Relaxed surfaces of BaP2Mn4GeFe (P4/mmm)

Miller indices refer to the conventional cell with roughly a = 4.0 Å, c = 9.1 Å. A slab's termination, or an adsorbate's site, needn't be the most stable one. Unless it was free, the lattice is the bulk crystal's, which may come from another functional.

A (001) slab (4 Ba, 4 Fe, 4 Ge, 16 Mn and 8 P atoms), relaxed in r2SCAN:
36
Lattice="5.7775 0 0 0.0679 5.7771 0 0 0 34.8011" pbc="T T F"
Ba 0 0 8.3
P 2.889 0 9.762
P 0.034 2.889 9.762
Mn 4.326 1.469 11.032
Mn 1.519 4.308 11.032
Mn 1.472 1.455 11.072
Mn 4.374 4.322 11.072
Ge 0 0 12.638
Fe 2.889 0 12.651
Fe 0.034 2.889 12.651
Ge 2.923 2.889 12.662
Mn 1.457 1.44 14.223
Mn 4.388 4.337 14.223
Mn 4.355 1.439 14.262
Mn 1.49 4.338 14.262
P 2.889 0 15.517
P 0.034 2.889 15.517
Ba 0 0 17.404
Ba 2.923 2.889 17.398
P 2.889 0 19.285
P 0.034 2.889 19.285
Mn 4.345 1.449 20.539
Mn 1.5 4.328 20.539
Mn 1.465 1.448 20.578
Mn 4.38 4.329 20.578
Ge 0 0 22.14
Fe 2.889 0 22.151
Fe 0.034 2.889 22.151
Ge 2.923 2.889 22.164
Mn 1.451 1.434 23.729
Mn 4.395 4.343 23.729
Mn 4.374 1.42 23.77
Mn 1.471 4.357 23.77
P 2.889 0 25.039
P 0.034 2.889 25.039
Ba 2.923 2.889 26.502

A (001) slab with Ba beyond the crystal's formula (3 Ba, 2 Fe, 2 Ge, 8 Mn and 4 P atoms), relaxed in r2SCAN:
19
Lattice="4.0612 0 0 0 4.1093 0 0 0 34.8011" pbc="T T F"
Ba 0 0 8.18
P 2.031 2.055 9.672
Mn 2.031 0 11.01
Mn 0 2.055 11.048
Ge 0 0 12.635
Fe 2.031 2.055 12.645
Mn 0 2.055 14.227
Mn 2.031 0 14.253
P 2.031 2.055 15.517
Ba 0 0 17.399
P 2.031 2.055 19.282
Mn 2.031 0 20.546
Mn 0 2.055 20.572
Ge 0 0 22.164
Fe 2.031 2.055 22.154
Mn 2.031 0 23.79
Mn 0 2.055 23.753
P 2.031 2.055 25.13
Ba 0 0 26.622
